Relaxed surfaces of Zn6BiIO12 (R-3)

Miller indices refer to the conventional cell with roughly a = 8.7 Å, c = 10.8 Å. A slab's termination, or an adsorbate's site, needn't be the most stable one. Unless it was free, the lattice is the bulk crystal's, which may come from another functional.

A (11-20) slab (3 Bi, 3 I, 36 O and 18 Zn atoms), relaxed in r2SCAN+rVV10:
60
Lattice="6.1533 0 0 0.1968 8.7691 0 0 0 27.1005" pbc="T T F"
O 2.929 7.783 7.565
O 5.431 3.034 7.798
Zn 1.69 6.453 7.828
O 2.467 1.616 8.13
Zn 3.513 3.239 8.349
O 6.019 6.258 8.335
O 2.093 4.623 8.416
Zn 0.192 1.439 8.599
O 4.825 0.149 8.733
I 2.996 0.069 9.079
Bi 6.234 4.375 9.2
O 1.356 8.689 9.558
O 4.289 4.184 10.02
Zn 5.904 7.437 9.976
O 3.541 7.306 10.182
O 0.371 2.569 10.27
Zn 2.823 5.41 10.465
O 3.313 1.152 10.619
O 0.84 5.511 10.8
Zn 4.678 2.566 11.284
Zn 1.605 1.831 11.592
O 5.587 7.633 11.924
O 2.902 3.266 12.079
Zn 3.603 7.823 12.289
O 2.95 5.903 12.451
O 5.843 1.883 12.745
Zn 0.274 5.741 12.671
O 1.956 0.27 12.823
O 5.013 4.389 13.194
Bi 0 0 13.55
I 3.175 4.385 13.55
O 1.337 4.381 13.907
O 4.394 8.499 14.278
Zn 6.076 3.028 14.429
O 0.507 6.886 14.356
O 3.4 2.866 14.649
Zn 2.747 0.946 14.811
O 3.448 5.503 15.021
O 0.763 1.136 15.177
Zn 4.745 6.938 15.508
Zn 1.672 6.203 15.816
O 5.51 3.258 16.3
O 3.037 7.617 16.482
Zn 3.527 3.359 16.635
O 5.979 6.2 16.83
O 2.809 1.463 16.918
Zn 0.446 1.332 17.125
O 2.061 4.585 17.081
O 4.994 0.08 17.542
Bi 0.116 4.394 17.901
I 3.354 8.7 18.022
O 1.525 8.62 18.368
Zn 6.158 7.33 18.501
O 4.257 4.146 18.685
O 0.331 2.511 18.765
Zn 2.837 5.53 18.752
O 3.883 7.154 18.97
Zn 4.66 2.316 19.272
O 0.919 5.735 19.302
O 3.421 0.986 19.535

A (14-50) slab (7 Bi, 7 I, 84 O and 42 Zn atoms), relaxed in r2SCAN+rVV10 with the first 60 atoms held:
140
Lattice="10.8269 0 0 3.609 13.1859 0 0 0 27.8976" pbc="T T F"
O 8.581 2.804 11.958
O 11.56 4.635 11.952
O 2.875 3.105 12.07
Zn 12.037 6.68 12.124
Zn 9.617 10.236 12.145
O 5.855 10.661 12.119
O 10.093 0.588 12.199
O 5.855 4.387 12.157
Zn 4.819 2.615 12.339
Zn 6.008 8.688 12.296
Bi 7.218 12.244 12.317
I 12.631 12.244 12.317
O 11.56 10.714 12.436
O 4.972 0.641 12.516
Zn 1.21 1.066 12.489
Zn 9.617 4.622 12.511
O 4.972 6.916 12.478
O 7.951 8.197 12.564
O 10.093 6.667 12.683
O 13.073 8.499 12.677
O 8.581 11.28 13.589
O 11.56 13.112 13.583
O 2.246 5.952 13.75
O 13.702 11.582 13.702
Zn 8.428 1.971 13.755
Zn 6.008 5.527 13.777
O 10.093 9.065 13.83
O 5.855 12.863 13.788
Zn 2.399 3.978 13.927
Bi 3.609 7.535 13.949
I 9.022 7.535 13.949
Zn 4.819 11.091 13.97
O 1.363 2.206 14.11
O 7.951 6.005 14.068
O 4.972 9.118 14.148
Zn 12.037 9.543 14.121
Zn 9.617 13.099 14.142
O 4.343 3.488 14.196
O 6.484 1.958 14.315
O 9.464 3.789 14.309
O 4.972 6.571 15.22
O 7.951 8.403 15.214
O 10.093 6.873 15.333
Zn 2.399 0.818 15.408
O 9.464 1.242 15.381
O 2.246 8.154 15.419
Zn 8.428 10.447 15.387
O 6.484 4.355 15.461
I 5.413 2.826 15.58
Bi 10.827 2.826 15.58
Zn 12.037 6.382 15.602
Zn 13.226 12.455 15.559
O 4.343 1.296 15.699
O 12.189 10.683 15.741
O 1.363 4.409 15.779
Zn 8.428 4.833 15.752
Zn 6.008 8.39 15.774
O 4.343 11.964 15.827
O 6.484 10.434 15.946
O 9.464 12.266 15.94
O 6.326 7.779 7.623
O 4.326 9.432 7.612
O 12.212 7.551 7.69
Zn 8.134 7.837 7.791
Zn 2.546 9.082 7.857
O 9.24 9.407 7.91
O 9.403 6.764 8.76
Bi 10.774 8.441 8.997
I 5.339 8.632 8.95
Zn 2.229 6.415 9.089
O 4.196 7.128 9.128
O 12.181 9.95 9.118
O 6.397 10.198 9.09
O 2.804 2.843 9.349
O 8.76 3.146 9.323
O 11.66 4.65 9.271
Zn 9.743 4.886 9.321
Zn 4.576 3.304 9.398
O 5.835 4.71 9.413
Zn 8.29 10.307 9.445
O 6.428 7.818 10.345
O 4.274 9.43 10.302
O 5.83 2.115 10.409
O 12.045 7.546 10.42
O 2.976 5.25 10.536
Zn 9.582 1.805 10.605
I 1.797 3.744 10.636
O 9.443 9.011 10.575
Zn 4.831 11.383 10.606
Bi 7.223 3.756 10.652
Zn 4.932 6.008 10.719
O 0.671 2.274 10.798
Zn 8.37 7.309 10.784
O 8.698 11.693 10.789
Zn 6.156 0.226 10.906
O 8.545 5.381 10.946
Zn 13.139 9.386 10.873
O 11.647 13.059 10.909
O 5.792 13.079 11.042
O 13.704 11.362 11.076
O 4.341 3.708 16.822
O 1.426 1.991 16.855
Zn 8.28 1.657 16.991
O 6.397 2.011 16.989
Zn 4.906 5.683 17.025
O 9.5 9.688 16.951
O 9.347 3.377 17.108
Zn 9.674 7.761 17.114
O 6.547 12.796 17.1
Zn 13.113 9.062 17.179
Bi 10.822 11.314 17.246
Zn 4.854 0.079 17.293
Zn 2.387 3.687 17.292
O 8.602 6.059 17.323
I 5.421 11.325 17.262
O 4.242 9.819 17.361
O 6 7.524 17.478
O 12.215 12.955 17.489
O 2.944 5.639 17.595
O 11.617 7.252 17.553
Zn 9.755 4.762 18.452
O 12.21 10.359 18.484
Zn 13.468 11.765 18.499
O 4.414 12.227 18.549
Zn 8.302 10.184 18.577
O 6.385 10.42 18.627
O 9.285 11.923 18.574
O 11.648 4.871 18.807
O 5.864 5.12 18.78
O 3.022 7.941 18.77
Zn 4.989 8.655 18.809
I 1.879 6.438 18.947
Bi 7.271 6.629 18.901
O 8.642 8.306 19.137
O 8.805 5.663 19.988
Zn 4.672 5.987 20.041
Zn 9.911 7.233 20.107
O 5.833 7.519 20.207
O 2.892 5.638 20.285
O 11.719 7.291 20.275

A (01-12) slab (3 Bi, 3 I, 36 O and 18 Zn atoms), relaxed in r2SCAN+rVV10:
60
Lattice="6.1533 0 0 0 8.6322 0 0 0 26.9928" pbc="T T F"
O 5.858 1.369 7.402
O 2.759 5.53 7.605
Zn 1.388 2.076 7.659
O 3.061 2.893 7.856
O 0.488 7.091 7.908
Zn 5.974 5.446 8.231
Zn 2.407 7.286 8.48
O 0.911 3.95 8.905
Bi 5.903 0.094 8.989
O 1.823 0.571 9.004
I 2.804 4.331 8.995
O 4.647 4.554 9.195
O 4.061 7.846 9.343
Zn 3.227 1.191 10.173
O 2.479 5.804 10.167
O 5.174 1.581 10.357
O 2.869 3.213 10.511
Zn 5.784 3.44 10.493
O 0.076 7.768 10.919
Zn 4.433 6.682 10.96
O 5.583 5.194 11.602
Zn 1.265 6.372 11.686
Zn 6.023 0.792 12.104
O 2.556 1.161 12.053
O 0.414 2.723 12.344
O 3.069 7.203 12.311
Zn 2.431 3.192 12.473
O 1.665 5.04 13.236
I 2.781 0 13.496
O 4.62 0.384 13.525
Bi 5.858 4.316 13.496
O 0.943 8.248 13.468
O 3.898 3.592 13.757
Zn 3.132 5.44 14.52
O 5.149 5.909 14.649
O 2.494 1.429 14.682
O 3.007 7.471 14.94
Zn 5.694 7.84 14.889
Zn 4.298 2.26 15.306
O 6.133 3.438 15.391
Zn 1.13 1.95 16.032
O 5.486 0.864 16.074
Zn 5.932 5.192 16.5
O 2.694 5.419 16.482
O 0.389 7.051 16.636
O 3.084 2.829 16.826
Zn 2.336 7.441 16.82
O 1.502 0.786 17.65
O 0.916 4.078 17.797
I 2.759 4.301 17.998
O 3.74 8.061 17.989
Bi 5.814 8.538 18.004
O 4.652 4.682 18.088
Zn 3.156 1.347 18.512
Zn 5.742 3.186 18.762
O 5.075 1.541 19.085
O 2.502 5.739 19.137
Zn 4.175 6.556 19.334
O 2.804 3.103 19.388
O 5.858 7.264 19.59

A (11-20) slab (5 Bi, 5 I, 60 O and 30 Zn atoms), relaxed in r2SCAN+rVV10 with the first 38 atoms held:
100
Lattice="6.1533 0 0 0.1968 8.7691 0 0 0 35.7327" pbc="T T F"
O 1.345 4.388 13.939
O 4.392 8.505 14.256
Zn 6.069 3.023 14.37
O 0.472 6.887 14.436
O 3.421 2.885 14.642
Zn 2.727 0.987 14.735
O 3.474 5.49 15.03
O 0.715 1.165 15.142
Zn 4.773 6.95 15.554
Zn 1.676 6.204 15.862
O 5.537 3.22 16.274
O 2.974 7.664 16.387
Zn 3.524 3.398 16.682
O 2.831 1.5 16.775
Zn 0.183 1.362 17.047
O 5.976 6.266 16.98
O 2.056 4.649 17.16
O 5.104 8.766 17.478
I 3.077 0 17.866
Bi 0.098 4.385 17.866
O 1.246 0.003 18.255
O 4.294 4.12 18.572
Zn 6.168 7.407 18.686
O 0.374 2.503 18.752
O 3.519 7.269 18.958
Zn 2.826 5.371 19.051
O 3.376 1.105 19.346
O 0.813 5.549 19.458
Zn 4.674 2.565 19.87
Zn 1.577 1.819 20.178
O 5.635 7.605 20.59
O 2.876 3.279 20.703
Zn 3.623 7.783 20.998
O 2.929 5.885 21.091
O 5.878 1.882 21.296
Zn 0.281 5.747 21.363
O 1.958 0.264 21.476
O 5.005 4.381 21.794
O 2.941 7.777 7.581
O 5.425 3.035 7.79
Zn 1.694 6.451 7.827
O 2.469 1.61 8.135
Zn 3.51 3.241 8.338
O 6.021 6.263 8.335
O 2.088 4.618 8.395
Zn 0.192 1.439 8.595
O 4.827 0.151 8.752
I 2.997 0.068 9.092
Bi 6.233 4.376 9.191
O 1.357 8.688 9.567
O 4.284 4.188 10.014
Zn 5.912 7.431 9.982
O 3.546 7.309 10.203
O 0.373 2.575 10.252
Zn 2.822 5.409 10.473
O 3.305 1.154 10.63
O 0.846 5.501 10.799
Zn 4.667 2.577 11.272
Zn 1.591 1.832 11.588
O 5.61 7.593 11.939
O 2.884 3.279 12.08
Zn 3.614 7.815 12.307
O 2.928 5.915 12.467
O 5.843 1.863 12.697
Zn 0.292 5.743 12.691
O 1.955 0.265 12.834
O 5.014 4.391 13.161
I 3.179 4.392 13.554
Bi 6.343 8.758 13.553
Bi 0.007 0.011 22.18
I 3.171 4.377 22.179
O 1.336 4.378 22.571
O 4.395 8.504 22.898
Zn 6.059 3.026 23.042
O 0.507 6.906 23.036
O 3.422 2.855 23.266
Zn 2.736 0.954 23.426
O 3.466 5.49 23.653
O 0.74 1.176 23.794
Zn 4.759 6.937 24.145
Zn 1.683 6.193 24.461
O 5.504 3.268 24.934
O 3.045 7.615 25.102
Zn 3.528 3.36 25.26
O 2.804 1.46 25.53
O 5.977 6.194 25.481
O 2.066 4.581 25.719
Zn 0.438 1.338 25.75
O 4.993 0.081 26.165
Bi 0.117 4.393 26.542
I 3.353 8.701 26.641
O 1.523 8.618 26.981
Zn 6.158 7.33 27.138
O 4.262 4.151 27.337
O 0.329 2.506 27.397
Zn 2.841 5.528 27.394
O 3.881 7.16 27.598
Zn 4.656 2.318 27.906
O 0.925 5.734 27.942
O 3.409 0.992 28.152
